Relaxed structures from a DFT study of a Mo vacancy near the interface of h-BN on monolayer MoS2

They can include metastable forms and reference structures, such as a clean host or a free molecule. Learned potentials proposed many of the starting structures, and made any amorphous part.

A periodic cell (B126Mo25N126S52, charge -1, net moment 1 μB), relaxed in r2SCAN+rVV10:
329
Lattice="11.4384 0 0 0 19.8119 0 0 0 16.3476" pbc="T T T"
S 1.507 0.074 1.52
S 9.876 0.849 1.532
S 6.793 1.601 1.521
S 3.716 2.361 1.528
S 0.643 3.121 1.502
S 9.004 3.882 1.501
S 5.937 4.649 1.528
S 2.877 5.42 1.516
S 8.131 6.969 1.516
S 5.094 7.712 1.523
S 2.083 8.472 1.533
S 10.21 9.309 1.528
S 7.194 10.04 1.519
S 4.162 10.782 1.526
S 1.047 11.462 1.544
S 9.397 12.318 1.527
S 6.33 13.069 1.518
S 3.241 13.798 1.524
S 0.181 14.552 1.526
S 8.534 15.342 1.522
S 5.449 16.093 1.523
S 2.374 16.845 1.524
S 10.743 17.608 1.524
S 7.664 18.377 1.523
S 4.582 19.133 1.523
S 11.31 6.576 2.05
Mo 8.108 0.337 3.079
Mo 5.033 1.092 3.079
Mo 1.947 1.843 3.078
Mo 10.328 2.639 3.078
Mo 7.25 3.367 3.078
Mo 4.178 4.142 3.079
Mo 1.17 4.824 3.078
Mo 9.349 5.63 3.078
Mo 6.393 6.44 3.08
Mo 3.354 7.2 3.08
Mo 8.507 8.78 3.08
Mo 5.473 9.511 3.081
Mo 2.436 10.207 3.082
Mo 10.675 11.012 3.082
Mo 7.638 11.809 3.081
Mo 4.583 12.56 3.081
Mo 1.49 13.272 3.081
Mo 9.851 14.082 3.081
Mo 6.773 14.836 3.08
Mo 3.689 15.578 3.08
Mo 0.619 16.335 3.08
Mo 8.981 17.112 3.08
Mo 5.9 17.867 3.08
Mo 2.822 18.621 3.079
Mo 11.192 19.382 3.079
S 11.312 6.582 4.097
S 1.507 0.074 4.638
S 9.876 0.85 4.626
S 6.793 1.601 4.637
S 3.716 2.361 4.629
S 5.937 4.648 4.63
S 2.876 5.42 4.641
S 8.133 6.968 4.642
S 5.094 7.711 4.638
S 2.084 8.472 4.629
S 10.21 9.309 4.634
S 7.195 10.039 4.642
S 4.163 10.782 4.637
S 1.047 11.463 4.62
S 9.396 12.319 4.636
S 6.33 13.069 4.644
S 3.241 13.799 4.638
S 0.181 14.553 4.636
S 8.534 15.343 4.639
S 5.449 16.093 4.637
S 2.374 16.846 4.636
S 10.743 17.609 4.636
S 7.664 18.378 4.636
S 4.582 19.133 4.636
S 0.643 3.121 4.655
S 9.005 3.883 4.655
B 0.075 1.221 7.937
N 1.438 1.692 7.946
N 10.425 2.165 7.944
N 5.522 9.712 7.936
B 5.795 11.127 7.939
N 7.157 11.599 7.949
N 11.241 19.617 7.936
B 4.977 0.276 8.011
N 8.789 0.277 7.966
B 2.527 0.748 7.967
N 6.338 0.748 8.002
N 3.888 1.22 7.981
B 9.062 1.692 7.952
B 6.611 2.163 7.967
B 4.16 2.636 7.958
N 7.973 2.636 7.961
B 1.71 3.108 7.959
N 5.522 3.107 7.955
N 3.071 3.58 7.959
B 10.697 3.58 7.969
N 0.621 4.052 7.979
B 8.246 4.051 7.97
B 5.795 4.523 7.952
N 9.608 4.523 7.989
B 3.343 4.996 7.967
N 7.157 4.995 7.968
B 0.894 5.467 7.984
N 4.705 5.467 7.959
N 2.254 5.939 7.996
B 9.879 5.939 7.994
B 7.43 6.411 7.98
N 11.242 6.41 7.976
B 4.977 6.883 7.96
N 8.791 6.881 8.012
B 2.526 7.355 7.992
N 6.34 7.353 7.967
B 0.076 7.828 8.011
N 3.888 7.825 7.973
N 1.436 8.297 8.021
B 9.064 8.297 8.005
B 6.613 8.768 7.955
N 10.425 8.768 8.031
B 4.16 9.24 7.951
N 7.974 9.239 7.977
B 1.709 9.711 7.989
N 3.07 10.184 7.964
B 10.697 10.182 7.996
N 0.619 10.654 7.991
B 8.247 10.655 7.962
N 9.607 11.127 7.979
B 3.343 11.598 7.952
B 0.892 12.069 7.961
N 4.706 12.072 7.95
N 2.254 12.542 7.958
B 9.879 12.541 7.961
B 7.428 13.014 7.972
N 11.241 13.014 7.954
B 4.978 13.486 7.987
N 8.79 13.487 7.971
B 2.527 13.957 7.974
N 6.34 13.959 8.006
B 0.076 14.428 7.954
N 3.889 14.43 8.009
N 1.438 14.901 7.97
B 9.062 14.901 7.982
B 6.611 15.373 8.037
N 10.424 15.373 7.963
B 4.161 15.844 8.039
N 7.973 15.845 8.026
B 1.711 16.315 7.985
N 3.072 16.787 8.03
B 10.696 16.787 7.963
N 0.621 17.259 7.964
B 8.244 17.259 8.017
N 9.606 17.731 7.978
B 3.344 18.201 8.024
N 7.155 18.203 8.045
B 0.893 18.673 7.957
N 2.255 19.145 7.983
B 9.879 19.145 7.956
B 7.427 19.617 8.004
N 5.522 16.316 8.07
B 5.794 17.73 8.061
N 4.705 18.673 8.052
N 4.977 0.277 11.253
B 8.789 0.277 11.253
N 2.526 0.749 11.253
B 6.338 0.749 11.253
N 0.074 1.22 11.252
B 3.887 1.22 11.253
B 1.436 1.692 11.252
N 9.062 1.692 11.252
N 6.611 2.164 11.252
B 10.424 2.164 11.252
N 4.16 2.635 11.252
B 7.972 2.636 11.252
N 1.709 3.107 11.252
B 5.521 3.107 11.252
B 3.07 3.579 11.252
N 10.696 3.579 11.252
B 0.619 4.051 11.252
N 8.245 4.051 11.252
N 5.794 4.522 11.253
B 9.606 4.522 11.252
N 3.343 4.994 11.253
B 7.155 4.994 11.253
N 0.891 5.465 11.253
B 4.704 5.466 11.253
B 2.253 5.938 11.253
N 9.879 5.937 11.253
N 7.427 6.409 11.254
B 11.241 6.409 11.253
N 4.976 6.881 11.254
B 8.789 6.881 11.254
N 2.526 7.352 11.254
B 6.338 7.353 11.254
N 0.074 7.824 11.254
B 3.887 7.824 11.255
B 1.436 8.296 11.255
N 9.061 8.296 11.255
N 6.61 8.768 11.255
B 10.423 8.768 11.255
N 4.16 9.239 11.255
B 7.972 9.239 11.255
N 1.708 9.711 11.256
B 5.521 9.711 11.256
B 3.07 10.183 11.256
N 10.696 10.183 11.256
B 0.619 10.654 11.256
N 8.245 10.654 11.256
N 5.794 11.126 11.256
B 9.607 11.126 11.256
N 3.342 11.598 11.256
B 7.155 11.597 11.256
N 0.891 12.07 11.256
B 4.704 12.069 11.256
B 2.253 12.541 11.256
N 9.879 12.541 11.256
N 7.428 13.013 11.256
B 11.241 13.012 11.256
N 4.977 13.484 11.256
B 8.79 13.484 11.256
N 2.525 13.956 11.256
B 6.338 13.956 11.256
N 0.074 14.428 11.256
B 3.887 14.428 11.255
B 1.436 14.899 11.255
N 9.062 14.899 11.255
N 6.611 15.371 11.255
B 10.424 15.371 11.255
N 4.159 15.843 11.255
B 7.973 15.843 11.255
N 1.708 16.315 11.255
B 5.521 16.315 11.255
B 3.07 16.786 11.254
N 10.696 16.787 11.255
B 0.619 17.258 11.254
N 8.245 17.258 11.254
N 5.794 17.73 11.254
B 9.606 17.73 11.254
N 3.342 18.202 11.254
B 7.156 18.202 11.254
N 0.891 18.674 11.253
B 4.704 18.674 11.253
B 2.253 19.145 11.253
N 9.879 19.145 11.253
N 7.428 19.617 11.253
B 11.241 19.617 11.253
N 5.521 16.313 14.439
B 5.793 17.727 14.447
B 4.976 0.273 14.495
N 8.788 0.274 14.54
B 2.526 0.745 14.538
N 6.337 0.745 14.504
N 3.887 1.217 14.524
B 6.61 2.16 14.538
B 4.159 2.633 14.546
N 7.972 2.633 14.543
B 1.709 3.105 14.546
N 5.521 3.104 14.55
N 3.07 3.577 14.546
B 10.696 3.577 14.536
N 0.62 4.049 14.526
B 8.245 4.048 14.535
N 9.607 4.52 14.516
B 3.342 4.993 14.539
N 7.157 4.992 14.537
B 0.893 5.464 14.522
N 4.704 5.464 14.547
N 2.253 5.936 14.511
B 9.878 5.936 14.513
B 7.429 6.408 14.527
N 11.241 6.407 14.531
B 4.977 6.88 14.548
N 8.79 6.879 14.496
B 2.525 7.353 14.517
N 6.339 7.35 14.542
B 0.075 7.825 14.499
N 3.887 7.822 14.537
N 1.435 8.294 14.489
B 9.063 8.294 14.505
N 10.424 8.765 14.48
N 7.973 9.236 14.534
B 1.708 9.708 14.523
N 3.07 10.181 14.548
B 10.696 10.18 14.516
N 0.618 10.652 14.521
B 8.246 10.652 14.55
N 9.607 11.124 14.534
B 7.428 13.012 14.54
B 4.977 13.483 14.525
N 8.789 13.484 14.541
B 2.527 13.954 14.537
N 6.339 13.956 14.505
N 3.888 14.427 14.502
N 1.437 14.898 14.54
B 9.061 14.898 14.528
B 6.611 15.37 14.473
N 10.423 15.37 14.547
B 4.161 15.841 14.47
N 7.972 15.842 14.484
B 1.71 16.312 14.524
N 3.071 16.784 14.478
B 10.695 16.784 14.546
N 0.62 17.256 14.544
B 8.244 17.256 14.492
N 9.605 17.728 14.53
B 3.343 18.198 14.484
N 7.154 18.2 14.462
B 0.892 18.67 14.55
N 4.704 18.67 14.455
N 2.254 19.142 14.523
B 7.426 19.614 14.502
B 0.075 1.218 14.568
N 1.437 1.689 14.558
B 9.061 1.69 14.552
N 10.424 2.162 14.56
B 5.794 4.521 14.553
B 6.612 8.765 14.556
B 4.159 9.237 14.56
N 5.522 9.709 14.576
B 5.794 11.124 14.573
B 3.342 11.595 14.56
N 7.156 11.596 14.563
B 0.891 12.066 14.552
N 4.705 12.069 14.562
N 2.253 12.539 14.555
B 9.879 12.538 14.552
N 11.241 13.011 14.559
B 0.075 14.425 14.558
B 9.878 19.142 14.551
N 11.24 19.614 14.571

A periodic cell (B126Mo25N126S52, charge -1, net moment 1 μB), relaxed in r2SCAN+rVV10:
329
Lattice="11.4384 0 0 0 19.8119 0 0 0 16.3476" pbc="T T T"
S 9.764 0.664 1.518
S 6.681 1.447 1.523
S 3.612 2.237 1.526
S 0.53 2.926 1.528
S 8.876 3.694 1.53
S 5.818 4.522 1.525
S 2.702 5.302 1.544
S 11.077 5.895 1.503
S 8.097 6.804 1.544
S 5 7.563 1.527
S 1.942 8.327 1.523
S 10.188 9.125 1.524
S 7.137 9.874 1.524
S 4.08 10.623 1.529
S 0.979 11.342 1.53
S 9.329 12.153 1.527
S 6.254 12.906 1.518
S 3.169 13.648 1.523
S 0.096 14.405 1.523
S 8.447 15.179 1.521
S 5.362 15.936 1.524
S 2.286 16.69 1.522
S 10.649 17.446 1.523
S 7.563 18.214 1.522
S 4.482 18.984 1.524
S 1.409 19.727 1.522
Mo 8.004 0.173 3.08
Mo 4.923 0.95 3.079
Mo 1.859 1.684 3.08
Mo 10.202 2.425 3.079
Mo 7.114 3.218 3.079
Mo 4.05 4.021 3.079
Mo 0.928 4.716 3.079
Mo 9.382 5.458 3.08
Mo 6.31 6.292 3.079
Mo 3.211 7.12 3.079
Mo 8.503 8.648 3.08
Mo 5.4 9.35 3.08
Mo 2.323 10.084 3.08
Mo 10.64 10.862 3.08
Mo 7.569 11.647 3.08
Mo 4.506 12.401 3.08
Mo 1.414 13.132 3.08
Mo 9.769 13.923 3.08
Mo 6.689 14.675 3.08
Mo 3.605 15.425 3.08
Mo 0.531 16.18 3.08
Mo 8.886 16.949 3.08
Mo 5.803 17.713 3.08
Mo 2.726 18.465 3.08
Mo 11.087 19.219 3.08
S 9.764 0.665 4.641
S 6.681 1.447 4.636
S 3.612 2.237 4.633
S 0.529 2.927 4.63
S 8.876 3.694 4.629
S 5.818 4.522 4.633
S 2.702 5.302 4.614
S 8.097 6.804 4.616
S 5 7.563 4.632
S 1.941 8.326 4.635
S 10.188 9.126 4.636
S 7.136 9.874 4.636
S 4.08 10.622 4.631
S 0.979 11.342 4.631
S 9.329 12.154 4.633
S 6.254 12.907 4.642
S 3.169 13.648 4.637
S 0.096 14.405 4.637
S 8.447 15.18 4.639
S 5.362 15.937 4.636
S 2.286 16.69 4.637
S 10.648 17.446 4.636
S 7.563 18.214 4.637
S 4.482 18.985 4.636
S 1.409 19.727 4.637
S 11.076 5.896 4.655
B 0.106 1.27 7.931
N 1.468 1.741 7.935
N 10.455 2.213 7.932
B 1.74 3.158 7.947
B 5.826 4.572 7.947
N 5.553 9.76 7.935
B 5.826 11.175 7.93
N 7.188 11.647 7.936
N 4.736 12.119 7.934
N 11.272 19.666 7.941
B 5.008 0.325 8.027
N 8.82 0.326 7.986
B 2.558 0.797 7.968
N 6.369 0.797 8.025
N 3.919 1.268 7.99
B 9.093 1.741 7.957
B 6.642 2.212 7.979
B 4.191 2.685 7.963
N 8.003 2.684 7.961
N 5.553 3.156 7.961
N 3.102 3.628 7.953
B 10.728 3.63 7.953
N 0.651 4.101 7.966
B 8.278 4.101 7.958
N 9.639 4.572 7.977
B 3.373 5.045 7.964
N 7.188 5.043 7.954
B 0.923 5.517 8.004
N 4.736 5.516 7.952
N 2.285 5.988 8.004
B 9.913 5.988 8.01
B 7.462 6.459 7.969
N 11.273 6.459 8.049
B 5.008 6.931 7.956
N 8.823 6.93 8.012
B 2.556 7.404 8.009
N 6.371 7.402 7.956
N 3.919 7.874 7.98
B 9.096 8.345 8.016
B 6.644 8.817 7.953
B 4.19 9.288 7.959
N 8.005 9.288 7.981
B 1.739 9.758 8.016
N 3.101 10.232 7.978
B 10.727 10.229 8.021
N 0.65 10.703 8.019
B 8.278 10.702 7.965
N 9.639 11.174 7.991
B 3.374 11.646 7.953
B 0.923 12.116 7.976
N 2.284 12.59 7.96
B 9.91 12.588 7.965
B 7.46 13.062 7.953
N 11.272 13.061 7.962
B 5.009 13.534 7.96
N 8.821 13.534 7.96
B 2.558 14.005 7.961
N 6.37 14.007 7.975
B 0.106 14.476 7.951
N 3.92 14.478 7.981
N 1.468 14.949 7.958
B 9.093 14.949 7.973
B 6.642 15.421 8.015
N 10.455 15.421 7.959
B 4.192 15.892 8.017
N 8.004 15.893 8.014
B 1.741 16.364 7.974
N 3.103 16.836 8.015
B 10.727 16.836 7.965
N 0.651 17.307 7.962
B 8.275 17.308 8.022
N 9.637 17.78 7.989
B 3.375 18.25 8.021
B 0.924 18.722 7.959
N 2.286 19.193 7.984
B 9.909 19.195 7.97
B 7.458 19.666 8.026
B 0.107 7.874 8.057
N 1.468 8.345 8.056
N 10.456 8.816 8.061
N 5.553 16.365 8.051
B 5.825 17.779 8.062
N 7.186 18.251 8.059
N 4.736 18.722 8.059
N 5.009 0.326 11.253
B 8.822 0.326 11.253
N 2.558 0.798 11.253
B 6.371 0.798 11.253
N 0.107 1.269 11.253
B 3.92 1.27 11.253
B 1.468 1.742 11.253
N 9.094 1.741 11.253
N 6.643 2.213 11.253
B 10.456 2.213 11.253
N 4.192 2.685 11.253
B 8.005 2.685 11.253
N 1.741 3.156 11.253
B 5.553 3.157 11.253
B 3.103 3.628 11.253
N 10.728 3.628 11.253
B 0.651 4.1 11.253
N 8.277 4.1 11.253
N 5.826 4.571 11.253
B 9.639 4.572 11.253
N 3.375 5.043 11.253
B 7.187 5.043 11.253
N 0.924 5.514 11.253
B 4.736 5.515 11.253
B 2.285 5.987 11.253
N 9.911 5.986 11.253
N 7.459 6.458 11.253
B 11.273 6.458 11.253
N 5.009 6.93 11.253
B 8.822 6.93 11.253
N 2.558 7.401 11.253
B 6.37 7.401 11.253
N 0.106 7.873 11.253
B 3.919 7.873 11.253
B 1.468 8.345 11.253
N 9.094 8.345 11.254
N 6.643 8.816 11.254
B 10.456 8.816 11.254
N 4.192 9.288 11.254
B 8.005 9.288 11.254
N 1.741 9.76 11.254
B 5.553 9.759 11.254
B 3.102 10.231 11.254
N 10.728 10.232 11.254
B 0.651 10.703 11.254
N 8.277 10.704 11.254
N 5.826 11.175 11.254
B 9.639 11.175 11.254
N 3.375 11.647 11.254
B 7.188 11.646 11.254
N 0.924 12.119 11.254
B 4.736 12.118 11.254
B 2.285 12.59 11.254
N 9.911 12.59 11.254
N 7.46 13.062 11.254
B 11.273 13.062 11.254
N 5.009 13.534 11.254
B 8.822 13.533 11.254
N 2.558 14.006 11.254
B 6.371 14.005 11.254
N 0.107 14.477 11.254
B 3.919 14.477 11.254
B 1.468 14.949 11.254
N 9.094 14.949 11.254
N 6.643 15.42 11.254
B 10.456 15.42 11.254
N 4.192 15.892 11.254
B 8.005 15.892 11.254
N 1.74 16.364 11.254
B 5.554 16.364 11.254
B 3.102 16.836 11.254
N 10.728 16.836 11.254
B 0.651 17.308 11.254
N 8.277 17.307 11.254
N 5.826 17.779 11.254
B 9.639 17.779 11.254
N 3.375 18.251 11.254
B 7.188 18.251 11.254
N 0.924 18.723 11.254
B 4.737 18.723 11.254
B 2.285 19.195 11.254
N 9.911 19.195 11.253
N 7.46 19.666 11.253
B 11.273 19.666 11.253
B 0.106 7.873 14.449
N 10.456 8.816 14.446
B 5.825 17.779 14.445
N 7.186 18.251 14.449
N 4.736 18.722 14.448
B 5.008 0.325 14.48
N 8.819 0.325 14.52
B 2.558 0.797 14.539
N 6.369 0.796 14.482
N 3.919 1.268 14.516
B 9.093 1.741 14.55
B 6.642 2.212 14.527
B 4.191 2.684 14.543
N 8.003 2.684 14.545
N 5.553 3.155 14.546
N 0.651 4.101 14.54
B 8.277 4.1 14.548
N 9.639 4.572 14.529
B 3.373 5.045 14.543
B 0.923 5.517 14.503
N 2.285 5.988 14.502
B 9.913 5.987 14.497
B 7.462 6.459 14.538
N 11.273 6.458 14.458
N 8.823 6.93 14.495
B 2.556 7.403 14.497
N 3.918 7.874 14.527
N 1.468 8.345 14.451
B 9.096 8.345 14.491
B 4.19 9.288 14.548
N 8.005 9.287 14.526
B 1.739 9.758 14.491
N 3.101 10.231 14.529
B 10.727 10.229 14.486
N 0.65 10.702 14.489
B 8.278 10.702 14.543
N 9.639 11.174 14.517
B 0.923 12.116 14.532
N 2.284 12.59 14.548
B 9.91 12.588 14.543
N 11.272 13.061 14.546
B 5.009 13.534 14.548
N 8.821 13.534 14.548
B 2.558 14.004 14.547
N 6.37 14.007 14.533
N 3.92 14.478 14.527
N 1.468 14.949 14.549
B 9.093 14.949 14.534
B 6.642 15.421 14.493
N 10.455 15.421 14.549
B 4.192 15.892 14.491
N 8.004 15.893 14.493
B 1.741 16.363 14.533
N 5.553 16.364 14.456
N 3.103 16.835 14.492
B 10.727 16.836 14.543
N 0.651 17.307 14.545
B 8.275 17.308 14.485
N 9.637 17.779 14.518
B 3.375 18.25 14.486
B 0.924 18.722 14.548
N 2.286 19.193 14.523
B 9.909 19.194 14.537
B 7.458 19.666 14.481
B 0.106 1.269 14.575
N 1.468 1.74 14.571
N 10.455 2.213 14.574
B 1.74 3.158 14.559
N 3.102 3.628 14.553
B 10.728 3.63 14.553
B 5.825 4.572 14.56
N 7.188 5.043 14.552
N 4.736 5.515 14.555
B 5.008 6.931 14.551
N 6.371 7.401 14.55
B 6.644 8.816 14.555
N 5.553 9.759 14.572
B 5.826 11.174 14.578
B 3.374 11.645 14.555
N 7.188 11.647 14.572
N 4.736 12.119 14.573
B 7.46 13.062 14.555
B 0.106 14.476 14.556
N 11.272 19.665 14.565

A periodic cell (B126Mo25N126S52), relaxed in r2SCAN+rVV10:
329
Lattice="11.4384 0 0 0 19.8119 0 0 0 16.3476" pbc="T T T"
S 1.423 0.025 1.522
S 9.781 0.779 1.52
S 6.698 1.553 1.523
S 3.625 2.334 1.524
S 0.545 3.048 1.531
S 8.892 3.813 1.532
S 5.828 4.616 1.523
S 2.726 5.396 1.537
S 11.094 6.049 1.509
S 8.085 6.907 1.535
S 4.997 7.657 1.529
S 1.96 8.435 1.509
S 10.182 9.242 1.507
S 7.143 9.967 1.525
S 4.092 10.723 1.528
S 0.982 11.427 1.534
S 9.333 12.258 1.528
S 6.263 13.007 1.518
S 3.174 13.748 1.522
S 0.108 14.505 1.522
S 8.46 15.285 1.521
S 5.374 16.04 1.523
S 2.299 16.796 1.522
S 10.664 17.554 1.523
S 7.58 18.322 1.523
S 4.498 19.089 1.524
Mo 8.021 0.283 3.08
Mo 4.94 1.054 3.08
Mo 1.873 1.795 3.08
Mo 10.219 2.544 3.08
Mo 7.129 3.326 3.08
Mo 4.06 4.117 3.08
Mo 0.945 4.848 3.081
Mo 9.397 5.589 3.079
Mo 6.313 6.386 3.08
Mo 3.21 7.196 3.079
Mo 8.498 8.723 3.08
Mo 5.403 9.447 3.079
Mo 2.343 10.158 3.079
Mo 10.624 10.944 3.078
Mo 7.576 11.745 3.079
Mo 4.513 12.502 3.079
Mo 1.42 13.224 3.079
Mo 9.782 14.026 3.079
Mo 6.7 14.777 3.079
Mo 3.615 15.527 3.079
Mo 0.545 16.284 3.079
Mo 8.901 17.055 3.08
Mo 5.818 17.817 3.08
Mo 2.74 18.572 3.08
Mo 11.102 19.329 3.08
S 1.423 0.025 4.638
S 9.781 0.779 4.64
S 6.698 1.553 4.638
S 3.625 2.333 4.636
S 0.545 3.047 4.63
S 8.893 3.814 4.629
S 5.828 4.616 4.637
S 2.726 5.396 4.624
S 8.085 6.907 4.624
S 4.997 7.657 4.63
S 1.959 8.437 4.65
S 7.142 9.967 4.633
S 4.092 10.723 4.631
S 0.982 11.427 4.623
S 9.333 12.257 4.631
S 6.262 13.007 4.641
S 3.174 13.748 4.637
S 0.108 14.504 4.637
S 8.46 15.285 4.638
S 5.374 16.04 4.636
S 2.299 16.796 4.637
S 10.664 17.553 4.636
S 7.58 18.322 4.637
S 4.498 19.089 4.636
S 11.096 6.047 4.652
S 10.181 9.241 4.65
B 0.101 1.237 7.93
N 1.464 1.709 7.932
N 10.45 2.181 7.934
B 5.821 4.54 7.949
N 6.366 7.369 7.95
B 6.639 8.784 7.944
N 5.548 9.728 7.923
B 5.821 11.143 7.925
B 3.369 11.614 7.949
N 7.183 11.615 7.929
N 4.731 12.087 7.933
N 11.267 19.633 7.932
B 5.003 0.293 8.013
N 8.815 0.293 7.974
B 2.553 0.765 7.959
N 6.365 0.764 8.007
N 3.915 1.236 7.976
B 9.088 1.709 7.952
B 6.637 2.18 7.969
B 4.186 2.652 7.959
N 7.999 2.652 7.954
B 1.735 3.125 7.955
N 5.548 3.123 7.953
N 3.097 3.596 7.957
B 10.723 3.597 7.965
N 0.647 4.069 7.98
B 8.273 4.068 7.962
N 9.634 4.54 7.985
B 3.368 5.013 7.975
N 7.183 5.011 7.955
B 0.918 5.484 8.021
N 4.731 5.483 7.956
N 2.28 5.955 8.016
B 9.908 5.955 8.02
B 7.457 6.426 7.971
B 5.003 6.899 7.958
N 8.818 6.897 8.011
B 2.551 7.371 8.016
N 3.914 7.841 7.977
B 9.091 8.312 8.011
N 10.451 8.784 8.049
B 4.185 9.256 7.953
N 8.001 9.255 7.966
B 1.735 9.726 8.008
N 3.096 10.199 7.967
B 10.723 10.197 8.009
N 0.646 10.67 8.003
B 8.273 10.67 7.954
N 9.634 11.142 7.974
B 0.918 12.084 7.967
N 2.28 12.558 7.953
B 9.906 12.557 7.958
B 7.455 13.03 7.956
N 11.268 13.029 7.952
B 5.004 13.502 7.968
N 8.816 13.502 7.958
B 2.553 13.973 7.963
N 6.366 13.975 7.984
B 0.102 14.445 7.951
N 3.915 14.446 7.988
N 1.464 14.917 7.958
B 9.088 14.918 7.978
B 6.638 15.389 8.025
N 10.45 15.389 7.96
B 4.188 15.86 8.024
N 7.999 15.861 8.02
B 1.737 16.332 7.975
N 3.098 16.803 8.014
B 10.722 16.804 7.965
N 0.647 17.275 7.957
B 8.271 17.276 8.023
N 9.632 17.747 7.984
B 3.37 18.218 8.015
B 0.919 18.69 7.952
N 4.731 18.69 8.047
N 2.281 19.161 7.972
B 9.905 19.162 7.963
B 7.454 19.633 8.014
N 11.268 6.426 8.06
B 0.102 7.841 8.059
N 1.463 8.313 8.051
N 5.549 16.332 8.057
B 5.821 17.747 8.059
N 7.182 18.219 8.051
N 5.004 0.293 11.254
B 8.817 0.293 11.254
N 2.553 0.765 11.254
B 6.366 0.765 11.254
N 0.102 1.237 11.254
B 3.915 1.237 11.254
B 1.463 1.709 11.254
N 9.089 1.708 11.254
N 6.638 2.18 11.254
B 10.451 2.18 11.254
N 4.187 2.652 11.254
B 8 2.652 11.254
N 1.736 3.123 11.254
B 5.549 3.124 11.254
B 3.098 3.595 11.254
N 10.723 3.595 11.254
B 0.646 4.067 11.254
N 8.272 4.067 11.254
N 5.821 4.538 11.254
B 9.634 4.539 11.254
N 3.37 5.01 11.254
B 7.182 5.01 11.254
N 0.919 5.482 11.254
B 4.731 5.482 11.254
B 2.28 5.954 11.254
N 9.906 5.954 11.254
N 7.455 6.425 11.253
B 11.268 6.426 11.254
N 5.004 6.897 11.253
B 8.817 6.897 11.253
N 2.553 7.369 11.253
B 6.365 7.369 11.253
N 0.102 7.84 11.253
B 3.914 7.84 11.253
B 1.463 8.312 11.253
N 9.089 8.312 11.253
N 6.638 8.784 11.253
B 10.451 8.784 11.253
N 4.187 9.256 11.253
B 8 9.255 11.253
N 1.736 9.728 11.253
B 5.548 9.727 11.253
B 3.097 10.199 11.253
N 10.723 10.199 11.253
B 0.646 10.671 11.253
N 8.272 10.671 11.253
N 5.821 11.142 11.253
B 9.634 11.142 11.253
N 3.37 11.614 11.253
B 7.183 11.614 11.253
N 0.919 12.086 11.253
B 4.731 12.086 11.253
B 2.28 12.557 11.253
N 9.906 12.558 11.253
N 7.455 13.029 11.253
B 11.268 13.029 11.253
N 5.004 13.501 11.253
B 8.817 13.501 11.253
N 2.553 13.973 11.253
B 6.366 13.973 11.253
N 0.102 14.444 11.253
B 3.914 14.444 11.253
B 1.463 14.916 11.253
N 9.089 14.916 11.253
N 6.638 15.388 11.253
B 10.451 15.388 11.253
N 4.187 15.86 11.253
B 8 15.86 11.253
N 1.736 16.331 11.253
B 5.548 16.331 11.253
B 3.097 16.803 11.254
N 10.723 16.803 11.254
B 0.646 17.275 11.254
N 8.272 17.275 11.254
N 5.821 17.747 11.254
B 9.634 17.747 11.254
N 3.37 18.218 11.254
B 7.183 18.218 11.254
N 0.918 18.69 11.254
B 4.732 18.69 11.254
B 2.28 19.162 11.254
N 9.906 19.162 11.254
N 7.455 19.634 11.254
B 11.268 19.634 11.254
N 11.268 6.426 14.448
B 0.101 7.841 14.447
N 5.548 16.332 14.45
B 5.82 17.747 14.448
B 5.003 0.293 14.495
N 8.815 0.293 14.534
B 2.553 0.765 14.549
N 6.364 0.764 14.501
N 3.914 1.236 14.532
B 6.637 2.18 14.539
B 4.186 2.652 14.549
B 10.723 3.597 14.543
N 0.646 4.069 14.528
B 8.273 4.068 14.545
N 9.634 4.54 14.522
B 3.368 5.013 14.533
B 0.917 5.484 14.487
N 2.279 5.955 14.492
B 9.908 5.955 14.487
B 7.457 6.426 14.536
B 5.003 6.899 14.549
N 8.817 6.897 14.495
B 2.551 7.371 14.491
N 3.913 7.841 14.53
N 1.462 8.313 14.455
B 9.09 8.312 14.495
N 10.45 8.784 14.456
N 8 9.255 14.54
B 1.734 9.726 14.498
N 3.096 10.199 14.539
B 10.722 10.197 14.497
N 0.645 10.67 14.503
N 9.633 11.142 14.531
B 0.917 12.084 14.539
B 9.905 12.557 14.547
B 7.454 13.03 14.549
B 5.004 13.502 14.537
N 8.816 13.502 14.547
B 2.553 13.973 14.542
N 6.365 13.975 14.522
N 3.915 14.446 14.518
N 1.463 14.917 14.548
B 9.088 14.918 14.528
B 6.637 15.389 14.481
N 10.45 15.389 14.547
B 4.187 15.86 14.483
N 7.998 15.861 14.486
B 1.736 16.332 14.531
N 3.098 16.803 14.492
B 10.722 16.804 14.542
N 0.646 17.275 14.55
B 8.27 17.276 14.485
N 9.632 17.747 14.523
B 3.37 18.218 14.492
N 7.181 18.219 14.456
N 4.731 18.69 14.46
N 2.281 19.161 14.536
B 9.904 19.162 14.545
B 7.453 19.633 14.493
B 0.101 1.237 14.578
N 1.463 1.709 14.576
B 9.088 1.709 14.556
N 10.45 2.181 14.574
N 7.999 2.652 14.554
B 1.735 3.125 14.553
N 5.548 3.123 14.555
N 3.097 3.596 14.55
B 5.82 4.54 14.558
N 7.183 5.011 14.552
N 4.73 5.483 14.552
N 6.366 7.369 14.557
B 6.638 8.784 14.562
B 4.185 9.256 14.552
N 5.548 9.728 14.583
B 8.273 10.67 14.551
B 5.82 11.143 14.58
B 3.369 11.614 14.557
N 7.183 11.615 14.576
N 4.731 12.087 14.573
N 2.279 12.558 14.553
N 11.267 13.029 14.554
B 0.101 14.445 14.555
B 0.918 18.69 14.555
N 11.267 19.633 14.576
